Relaxed surfaces of MnNi (Pm-3m)

Miller indices refer to the conventional cell with roughly a = 2.9 Å. A slab's termination, or an adsorbate's site, needn't be the most stable one. Unless it was free, the lattice is the bulk crystal's, which may come from another functional.

A (111) slab (14 Mn and 14 Ni atoms, net moment 66.3 μB), relaxed in r2SCAN:
28
Lattice="4.1313 0 0 0 7.1556 0 0 0 26.0862" pbc="T T F"
Ni 0 0.024 7.433
Mn 0 2.49 7.988
Mn 2.066 5.856 8.01
Ni 2.066 1.154 8.82
Ni 0 4.815 8.952
Mn 2.066 3.569 9.581
Mn 0 0.016 9.719
Ni 0 2.408 10.521
Ni 2.066 5.948 10.546
Mn 2.066 1.195 11.345
Mn 0 4.773 11.373
Ni 0 0.005 12.215
Ni 2.066 3.575 12.191
Mn 0 2.385 13.043
Mn 2.066 5.963 13.043
Ni 2.066 1.196 13.895
Ni 0 4.766 13.871
Mn 2.066 3.576 14.741
Mn 0 7.153 14.713
Ni 2.066 5.978 15.54
Ni 0 2.363 15.565
Mn 0 4.755 16.367
Mn 2.066 1.202 16.505
Ni 0 7.111 17.135
Ni 2.066 3.616 17.266
Mn 0 2.281 18.098
Mn 2.066 6.07 18.076
Ni 0 4.746 18.653
